Relaxed structures: Fm-3m Cu(111) on I4/mcm TiSb2(101)

16 cells of Cu(111) on 3 of TiSb2(101), with [2-1-1] along [10-1]; the film is strained by +1.1% and −0.8% in the plane and +0.0% along its normal. The learned potential PET-MAD placed the film on the substrate, for up to three pairs of terminations. DFT then relaxed up to 6 Å on each side of the interface, with the rest of the substrate held and the rest of the film rigid, and the same atoms of each slab alone.

The interface (Cu96Sb36Ti18), relaxed in r2SCAN+rVV10:
150
Lattice="7.0479 5.327 0 -9.5634 5.327 0 0 0 38.4" pbc="T T F"
Sb -5.475 5.632 7.328
Sb 0.062 5.632 7.328
Sb 5.599 5.632 7.328
Ti -8.321 6.148 7.823
Ti -2.784 6.148 7.823
Ti 2.753 6.148 7.823
Sb -2.927 3.372 7.975
Sb 2.61 3.372 7.975
Sb -1.417 8.699 7.975
Sb -0.281 2.782 9.279
Sb -4.307 8.109 9.279
Sb 1.23 8.109 9.279
Ti -4.257 5.175 9.936
Ti 1.281 5.175 9.936
Ti 6.818 5.175 9.936
Sb -7.028 5.928 10.333
Sb -1.49 5.928 10.333
Sb 4.047 5.928 10.333
Sb -3.01 3.174 11.632
Sb 2.527 3.174 11.632
Sb -1.499 8.501 11.632
Ti -5.784 3.985 12.049
Ti -0.246 3.985 12.049
Ti -4.273 9.312 12.049
Sb -0.215 1.109 12.494
Sb -4.241 6.436 12.494
Sb 1.296 6.436 12.494
Sb -7.332 5.742 13.822
Sb -1.795 5.742 13.822
Sb 3.742 5.742 13.822
Ti -1.756 2.87 14.249
Ti 3.78 2.866 14.243
Ti -0.241 8.195 14.253
Sb -4.527 3.67 14.677
Sb 1.005 3.676 14.674
Sb -3.013 9.004 14.671
Sb -0.478 0.923 15.977
Sb -4.512 6.232 15.979
Sb 1.016 6.23 15.993
Ti -7.289 7.039 16.39
Ti -1.757 7.027 16.367
Ti 3.784 7.036 16.386
Sb 3.822 4.124 16.904
Sb -7.219 4.108 16.953
Sb -1.713 4.116 16.957
Sb -3.205 8.848 18.208
Sb -4.666 3.475 18.332
Sb 0.786 3.513 18.357
Ti 0.806 0.647 18.586
Ti -3.288 5.997 18.609
Ti 2.289 5.951 18.592
Sb -2.049 1.3 18.907
Sb -6.042 6.751 18.897
Sb -0.592 6.781 18.899
Cu -0.641 4.626 20.816
Cu -3.687 8.525 20.83
Cu -1.168 8.879 20.783
Cu -0.251 0.205 20.942
Cu 0.834 2.56 20.864
Cu -5.662 3.937 20.874
Cu -3.155 4.269 20.854
Cu 1.832 4.871 20.945
Cu 4.282 5.189 20.91
Cu -7.308 5.849 20.929
Cu 2.941 7.283 20.89
Cu 3.333 2.917 20.976
Cu -4.668 6.229 21.005
Cu -2.168 6.563 20.97
Cu -1.623 2.351 21.1
Cu 0.499 6.956 21.078
Cu 4.539 3.78 22.947
Cu -7.054 4.424 22.931
Cu -2.529 9.417 22.933
Cu 0.964 1.117 22.957
Cu -3.03 2.801 23.025
Cu -0.468 3.154 23.005
Cu 1.999 3.434 22.999
Cu -4.537 4.777 22.978
Cu -2.009 5.099 22.962
Cu 0.487 5.442 23
Cu 2.99 5.785 22.97
Cu 5.501 6.098 23.012
Cu -6.074 6.76 23
Cu -3.523 7.118 22.983
Cu -1.007 7.454 22.992
Cu 1.551 7.81 23.023
Cu -0.373 1.662 25.023
Cu 2.136 1.989 25.032
Cu -1.872 3.667 25.035
Cu 0.648 4.002 25.049
Cu 3.162 4.328 25.009
Cu 5.679 4.654 25.026
Cu -8.425 4.99 24.99
Cu -5.911 5.317 25.021
Cu -3.391 5.661 25.014
Cu -0.878 5.989 25.026
Cu 1.64 6.325 25.032
Cu 4.151 6.651 25.037
Cu -4.903 7.656 25.019
Cu -2.384 7.994 25.025
Cu 0.135 8.328 25.03
Cu -4.391 3.338 25.052
Cu -0.227 0.211 27.077
Cu -1.737 2.209 27.077
Cu 0.78 2.542 27.077
Cu 3.297 2.875 27.077
Cu -5.763 3.873 27.077
Cu -3.247 4.206 27.077
Cu -0.73 4.539 27.077
Cu 1.787 4.872 27.077
Cu 4.304 5.205 27.077
Cu -7.273 5.871 27.077
Cu -4.756 6.204 27.077
Cu -2.24 6.537 27.077
Cu 0.277 6.87 27.077
Cu 2.794 7.203 27.077
Cu -3.749 8.535 27.077
Cu -1.233 8.867 27.077
Cu 0.947 1.094 29.108
Cu -3.08 2.759 29.108
Cu -0.563 3.091 29.108
Cu 1.954 3.424 29.108
Cu 4.471 3.757 29.108
Cu -7.107 4.423 29.108
Cu -4.59 4.756 29.108
Cu -2.073 5.089 29.108
Cu 0.444 5.422 29.108
Cu 2.961 5.755 29.108
Cu 5.478 6.088 29.108
Cu -6.1 6.754 29.108
Cu -3.583 7.087 29.108
Cu -1.066 7.42 29.108
Cu 1.451 7.753 29.108
Cu -2.576 9.417 29.108
Cu -0.406 1.64 31.133
Cu 2.111 1.973 31.133
Cu -4.433 3.305 31.133
Cu -1.916 3.638 31.133
Cu 0.601 3.971 31.133
Cu 3.118 4.304 31.133
Cu 5.635 4.637 31.133
Cu -8.46 4.97 31.133
Cu -5.943 5.303 31.133
Cu -3.426 5.636 31.133
Cu -0.909 5.968 31.133
Cu 1.608 6.301 31.133
Cu 4.125 6.634 31.133
Cu -4.936 7.633 31.133
Cu -2.419 7.966 31.133
Cu 0.098 8.299 31.133

The strained slab of Fm-3m Cu(111) alone (Cu96), relaxed in r2SCAN+rVV10:
96
Lattice="7.0479 5.327 0 -9.5634 5.327 0 0 0 24" pbc="T T F"
Cu -0.17 0.235 6.929
Cu -1.681 2.232 6.929
Cu 0.837 2.564 6.928
Cu 3.354 2.898 6.929
Cu -5.706 3.897 6.93
Cu -3.191 4.23 6.93
Cu -0.675 4.562 6.929
Cu 1.844 4.896 6.929
Cu 4.361 5.228 6.928
Cu -7.217 5.894 6.929
Cu -4.698 6.23 6.929
Cu -2.183 6.56 6.928
Cu 0.334 6.894 6.929
Cu 2.852 7.228 6.93
Cu -3.69 8.56 6.931
Cu -1.176 8.89 6.929
Cu 0.987 1.113 8.955
Cu -3.038 2.778 8.955
Cu -0.521 3.108 8.954
Cu 1.995 3.444 8.953
Cu 4.512 3.777 8.954
Cu -7.066 4.442 8.956
Cu -4.549 4.775 8.955
Cu -2.032 5.108 8.954
Cu 0.484 5.442 8.953
Cu 3 5.775 8.953
Cu 5.516 6.107 8.955
Cu -6.059 6.772 8.953
Cu -3.541 7.105 8.954
Cu -1.026 7.438 8.954
Cu 1.491 7.773 8.956
Cu -2.534 9.437 8.954
Cu -0.373 1.657 10.985
Cu 2.146 1.992 10.985
Cu -4.398 3.322 10.985
Cu -1.882 3.654 10.985
Cu 0.636 3.988 10.985
Cu 3.151 4.322 10.985
Cu 5.67 4.654 10.986
Cu -8.424 4.987 10.986
Cu -5.909 5.321 10.985
Cu -3.391 5.652 10.985
Cu -0.875 5.986 10.985
Cu 1.641 6.32 10.985
Cu 4.158 6.651 10.986
Cu -4.902 7.651 10.985
Cu -2.385 7.984 10.985
Cu 0.133 8.317 10.986
Cu -0.219 0.205 13.016
Cu -1.729 2.203 13.016
Cu 0.788 2.536 13.016
Cu 3.305 2.869 13.016
Cu -5.756 3.868 13.016
Cu -3.239 4.2 13.016
Cu -0.722 4.533 13.016
Cu 1.795 4.866 13.016
Cu 4.312 5.199 13.016
Cu -7.266 5.865 13.016
Cu -4.749 6.198 13.016
Cu -2.232 6.531 13.016
Cu 0.285 6.864 13.016
Cu 2.802 7.197 13.016
Cu -3.742 8.529 13.016
Cu -1.225 8.861 13.016
Cu 0.954 1.088 15.047
Cu -3.072 2.752 15.047
Cu -0.556 3.086 15.047
Cu 1.961 3.418 15.047
Cu 4.478 3.751 15.047
Cu -7.099 4.417 15.047
Cu -4.582 4.75 15.047
Cu -2.065 5.083 15.047
Cu 0.452 5.416 15.047
Cu 2.968 5.749 15.047
Cu 5.485 6.082 15.047
Cu -6.092 6.748 15.047
Cu -3.575 7.081 15.047
Cu -1.058 7.414 15.047
Cu 1.459 7.747 15.047
Cu -2.568 9.411 15.047
Cu -0.399 1.634 17.072
Cu 2.118 1.967 17.072
Cu -4.426 3.299 17.072
Cu -1.909 3.632 17.072
Cu 0.608 3.965 17.072
Cu 3.125 4.298 17.072
Cu 5.642 4.631 17.072
Cu -8.452 4.964 17.072
Cu -5.935 5.297 17.072
Cu -3.418 5.63 17.072
Cu -0.902 5.963 17.072
Cu 1.615 6.295 17.072
Cu 4.132 6.628 17.072
Cu -4.928 7.627 17.072
Cu -2.411 7.96 17.072
Cu 0.106 8.293 17.072
